Relaxed structures from a DFT study of Al(CH3)F adsorbed on Mo(321)

They can include metastable forms and reference structures, such as a clean host or a free molecule. Learned potentials proposed many of the starting structures, and made any amorphous part.

A slab (AlCFH3Mo66), relaxed in rev-vdW-DF2 with the first 30 atoms held:
72
Lattice="9.9571 0 0 -1.9914 11.1768 0 0 0 25" pbc="T T F"
Mo 0 0 6
Mo 7.966 1.863 6
Mo 5.974 3.726 6
Mo 3.983 5.588 6
Mo 1.991 7.451 6
Mo 0 9.314 6
Mo 2.987 0.532 6.841
Mo 0.996 2.395 6.841
Mo 8.961 4.258 6.841
Mo 6.97 6.121 6.841
Mo 4.978 7.983 6.841
Mo 2.987 9.846 6.841
Mo 5.974 1.065 7.683
Mo 3.983 2.927 7.683
Mo 1.991 4.79 7.683
Mo 0 6.653 7.683
Mo 7.966 8.516 7.683
Mo 5.974 10.379 7.683
Mo 8.961 1.597 8.525
Mo 6.97 3.46 8.525
Mo 4.978 5.322 8.525
Mo 2.987 7.185 8.525
Mo 0.996 9.048 8.525
Mo -0.996 10.911 8.525
Mo 3.983 0.266 9.366
Mo 1.991 2.129 9.366
Mo 0 3.992 9.366
Mo 7.966 5.854 9.366
Mo 5.974 7.717 9.366
Mo 3.983 9.58 9.366
Mo 6.991 0.786 10.225
Mo 5.004 2.648 10.205
Mo 3.009 4.515 10.211
Mo 1.015 6.378 10.211
Mo -0.978 8.244 10.213
Mo 6.988 10.108 10.223
Mo 0.038 1.305 11.077
Mo 8.017 3.158 11.077
Mo 6.022 5.029 11.073
Mo 4.023 6.897 11.063
Mo 2.029 8.76 11.065
Mo 0.041 10.62 11.067
Mo 3.019 1.845 11.901
Mo 1.032 3.71 11.909
Mo -0.96 5.571 11.907
Mo 7.007 7.428 11.902
Mo 5.015 9.284 11.906
Mo 3.03 11.145 11.911
Mo 7.99 0.501 12.82
Mo 5.981 2.386 12.769
Mo 3.996 4.253 12.756
Mo 2.009 6.115 12.76
Mo 0.026 7.976 12.763
Mo 7.992 9.829 12.779
Mo 1 1.059 13.475
Mo 8.99 2.931 13.539
Mo 6.929 4.814 13.49
Mo 4.937 6.673 13.482
Mo 2.955 8.536 13.495
Mo 0.979 10.393 13.48
Mo 3.944 1.622 14.208
Mo 2.011 3.465 14.22
Mo 0.006 5.354 14.217
Mo 7.935 7.159 14.219
Mo 5.947 9.003 14.239
Mo 4.016 10.805 14.292
Al 7.009 2.081 15.168
H -0.568 3.222 15.934
F 6.24 0.79 16.176
C 8.441 2.813 16.356
H 8.003 3.634 16.947
H 8.744 1.987 17.019

A slab (AlCFH3Mo66), relaxed in rev-vdW-DF2 with the first 30 atoms held:
72
Lattice="9.9571 0 0 -1.9914 11.1768 0 0 0 25" pbc="T T F"
Mo 0 0 6
Mo 7.966 1.863 6
Mo 5.974 3.726 6
Mo 3.983 5.588 6
Mo 1.991 7.451 6
Mo 0 9.314 6
Mo 2.987 0.532 6.841
Mo 0.996 2.395 6.841
Mo 8.961 4.258 6.841
Mo 6.97 6.121 6.841
Mo 4.978 7.983 6.841
Mo 2.987 9.846 6.841
Mo 5.974 1.065 7.683
Mo 3.983 2.927 7.683
Mo 1.991 4.79 7.683
Mo 0 6.653 7.683
Mo 7.966 8.516 7.683
Mo 5.974 10.379 7.683
Mo 8.961 1.597 8.525
Mo 6.97 3.46 8.525
Mo 4.978 5.322 8.525
Mo 2.987 7.185 8.525
Mo 0.996 9.048 8.525
Mo -0.996 10.911 8.525
Mo 3.983 0.266 9.366
Mo 1.991 2.129 9.366
Mo 0 3.992 9.366
Mo 7.966 5.854 9.366
Mo 5.974 7.717 9.366
Mo 3.983 9.58 9.366
Mo 6.994 0.789 10.216
Mo 4.998 2.658 10.215
Mo 3.005 4.518 10.214
Mo 1.012 6.384 10.226
Mo -0.975 8.234 10.224
Mo 6.991 10.098 10.206
Mo 0.045 1.305 11.07
Mo 8.007 3.173 11.065
Mo 6.016 5.033 11.071
Mo 4.023 6.893 11.072
Mo 2.034 8.749 11.071
Mo 0.043 10.611 11.069
Mo 3.021 1.844 11.905
Mo 1.032 3.698 11.905
Mo -0.963 5.571 11.916
Mo 7.008 7.425 11.894
Mo 5.005 9.302 11.899
Mo 3.037 11.164 11.892
Mo 7.984 0.535 12.761
Mo 5.989 2.381 12.767
Mo 4.006 4.248 12.77
Mo 2.017 6.098 12.782
Mo 0.024 7.964 12.845
Mo 7.962 9.835 12.754
Mo 0.965 1.073 13.503
Mo 8.929 2.942 13.478
Mo 6.936 4.815 13.485
Mo 4.969 6.673 13.476
Mo 2.967 8.518 13.49
Mo 1.004 10.39 13.474
Mo 3.96 1.574 14.222
Mo 1.971 3.425 14.223
Mo -0.017 5.272 14.234
Mo 5.938 9.071 14.206
Mo 3.969 10.896 14.217
Mo 8.002 7.136 14.333
Al -1.033 9.497 15.22
H 7.537 6.908 16.525
C 8.154 7.84 16.506
F -0.664 10.411 16.593
H -0.876 7.615 17.059
H 7.581 8.568 17.103

A slab (AlCFH3Mo66), relaxed in rev-vdW-DF2 with the first 30 atoms held:
72
Lattice="9.9571 0 0 -1.9914 11.1768 0 0 0 25" pbc="T T F"
Mo 0 0 6
Mo 7.966 1.863 6
Mo 5.974 3.726 6
Mo 3.983 5.588 6
Mo 1.991 7.451 6
Mo 0 9.314 6
Mo 2.987 0.532 6.841
Mo 0.996 2.395 6.841
Mo 8.961 4.258 6.841
Mo 6.97 6.121 6.841
Mo 4.978 7.983 6.841
Mo 2.987 9.846 6.841
Mo 5.974 1.065 7.683
Mo 3.983 2.927 7.683
Mo 1.991 4.79 7.683
Mo 0 6.653 7.683
Mo 7.966 8.516 7.683
Mo 5.974 10.379 7.683
Mo 8.961 1.597 8.525
Mo 6.97 3.46 8.525
Mo 4.978 5.322 8.525
Mo 2.987 7.185 8.525
Mo 0.996 9.048 8.525
Mo -0.996 10.911 8.525
Mo 3.983 0.266 9.366
Mo 1.991 2.129 9.366
Mo 0 3.992 9.366
Mo 7.966 5.854 9.366
Mo 5.974 7.717 9.366
Mo 3.983 9.58 9.366
Mo 6.987 0.795 10.214
Mo 4.995 2.66 10.216
Mo 3.003 4.52 10.227
Mo 1.014 6.373 10.226
Mo -0.976 8.237 10.203
Mo 6.991 10.107 10.213
Mo 0.037 1.311 11.064
Mo 8.004 3.172 11.069
Mo 6.012 5.034 11.071
Mo 4.019 6.884 11.068
Mo 2.036 8.752 11.068
Mo 0.041 10.621 11.069
Mo 3.019 1.834 11.911
Mo 1.034 3.701 11.907
Mo -0.964 5.57 11.924
Mo 6.986 7.449 11.881
Mo 5.022 9.303 11.892
Mo 3.023 11.167 11.901
Mo 7.974 0.518 12.771
Mo 5.992 2.386 12.767
Mo 3.996 4.237 12.788
Mo -0.015 7.985 12.756
Mo 7.978 9.835 12.76
Mo 2.009 6.104 12.858
Mo 0.956 1.085 13.482
Mo 8.92 2.943 13.486
Mo 6.942 4.829 13.473
Mo 4.979 6.659 13.482
Mo 3.007 8.543 13.467
Mo 0.955 10.374 13.51
Mo 3.958 1.554 14.22
Mo 1.948 3.429 14.245
Mo 5.994 9.007 14.22
Mo 3.948 10.903 14.22
Mo -0.001 5.232 14.264
Mo 7.945 7.236 14.288
Al 1.007 7.77 15.242
F -0.495 6.616 15.917
C 1.671 8.206 17.047
H 2.664 8.676 17.012
H 0.978 8.906 17.542
H 1.734 7.293 17.66

A slab (AlCFH3Mo66), relaxed in rev-vdW-DF2 with the first 30 atoms held:
72
Lattice="9.9571 0 0 -1.9914 11.1768 0 0 0 25" pbc="T T F"
Mo 0 0 6
Mo 7.966 1.863 6
Mo 5.974 3.726 6
Mo 3.983 5.588 6
Mo 1.991 7.451 6
Mo 0 9.314 6
Mo 2.987 0.532 6.841
Mo 0.996 2.395 6.841
Mo 8.961 4.258 6.841
Mo 6.97 6.121 6.841
Mo 4.978 7.983 6.841
Mo 2.987 9.846 6.841
Mo 5.974 1.065 7.683
Mo 3.983 2.927 7.683
Mo 1.991 4.79 7.683
Mo 0 6.653 7.683
Mo 7.966 8.516 7.683
Mo 5.974 10.379 7.683
Mo 8.961 1.597 8.525
Mo 6.97 3.46 8.525
Mo 4.978 5.322 8.525
Mo 2.987 7.185 8.525
Mo 0.996 9.048 8.525
Mo -0.996 10.911 8.525
Mo 3.983 0.266 9.366
Mo 1.991 2.129 9.366
Mo 0 3.992 9.366
Mo 7.966 5.854 9.366
Mo 5.974 7.717 9.366
Mo 3.983 9.58 9.366
Mo 6.991 0.784 10.206
Mo 5.003 2.652 10.216
Mo 3.007 4.52 10.215
Mo 1.013 6.381 10.215
Mo -0.98 8.247 10.226
Mo 6.991 10.097 10.223
Mo 0.043 1.297 11.069
Mo 8.011 3.168 11.07
Mo 6.015 5.036 11.065
Mo 4.024 6.895 11.071
Mo 2.032 8.756 11.072
Mo 0.042 10.611 11.071
Mo 3.036 1.85 11.893
Mo 1.029 3.707 11.905
Mo -0.96 5.561 11.905
Mo 7.003 7.434 11.916
Mo 5.017 9.288 11.894
Mo 3.014 11.165 11.899
Mo 7.962 0.521 12.754
Mo 5.992 2.398 12.761
Mo 3.997 4.244 12.767
Mo 2.015 6.111 12.77
Mo 0.025 7.961 12.782
Mo 7.99 9.827 12.845
Mo 1.004 1.076 13.474
Mo 8.93 2.936 13.503
Mo 6.937 4.805 13.478
Mo 4.944 6.678 13.485
Mo 2.976 8.536 13.475
Mo 0.976 10.382 13.49
Mo 3.969 1.583 14.217
Mo 1.968 3.437 14.221
Mo -0.021 5.288 14.223
Mo 7.947 7.136 14.234
Mo 3.947 10.935 14.206
Mo 6.008 8.998 14.332
Al 8.921 0.182 15.221
H 5.518 8.783 16.521
C 6.143 9.709 16.505
F 9.309 1.09 16.593
H 7.064 9.479 17.065
H 5.572 10.443 17.098

A slab (AlCFH3Mo66), relaxed in rev-vdW-DF2 with the first 30 atoms held:
72
Lattice="9.9571 0 0 -1.9914 11.1768 0 0 0 25" pbc="T T F"
Mo 0 0 6
Mo 7.966 1.863 6
Mo 5.974 3.726 6
Mo 3.983 5.588 6
Mo 1.991 7.451 6
Mo 0 9.314 6
Mo 2.987 0.532 6.841
Mo 0.996 2.395 6.841
Mo 8.961 4.258 6.841
Mo 6.97 6.121 6.841
Mo 4.978 7.983 6.841
Mo 2.987 9.846 6.841
Mo 5.974 1.065 7.683
Mo 3.983 2.927 7.683
Mo 1.991 4.79 7.683
Mo 0 6.653 7.683
Mo 7.966 8.516 7.683
Mo 5.974 10.379 7.683
Mo 8.961 1.597 8.525
Mo 6.97 3.46 8.525
Mo 4.978 5.322 8.525
Mo 2.987 7.185 8.525
Mo 0.996 9.048 8.525
Mo -0.996 10.911 8.525
Mo 3.983 0.266 9.366
Mo 1.991 2.129 9.366
Mo 0 3.992 9.366
Mo 7.966 5.854 9.366
Mo 5.974 7.717 9.366
Mo 3.983 9.58 9.366
Mo 6.988 0.793 10.214
Mo 4.994 2.659 10.226
Mo 3.008 4.508 10.224
Mo 1.017 6.372 10.206
Mo -0.971 8.241 10.216
Mo 6.99 10.109 10.215
Mo 0.041 1.307 11.071
Mo 8.006 3.167 11.072
Mo 6.017 5.023 11.07
Mo 4.025 6.885 11.069
Mo 2.037 8.757 11.07
Mo 0.041 10.624 11.065
Mo 3.02 1.845 11.917
Mo 1.034 3.699 11.894
Mo -0.969 5.576 11.899
Mo 7.019 7.438 11.892
Mo 5.012 9.295 11.905
Mo 3.023 11.149 11.905
Mo 7.989 0.522 12.77
Mo 6 2.372 12.782
Mo 4.007 4.239 12.845
Mo 1.988 6.11 12.754
Mo 0.019 7.987 12.761
Mo 7.98 9.832 12.767
Mo 0.962 1.089 13.485
Mo 8.951 2.947 13.476
Mo 6.95 4.793 13.49
Mo 4.987 6.665 13.474
Mo 2.957 8.524 13.503
Mo 0.963 10.393 13.478
Mo 3.965 1.547 14.234
Mo -0.036 5.346 14.206
Mo 7.953 7.17 14.217
Mo 5.952 9.025 14.221
Mo 3.962 10.876 14.223
Mo 2.025 3.41 14.333
Al 2.953 5.769 15.219
H 1.545 3.191 16.522
C 2.173 4.116 16.505
F 3.33 6.678 16.593
H 3.097 3.882 17.058
H 1.607 4.851 17.101
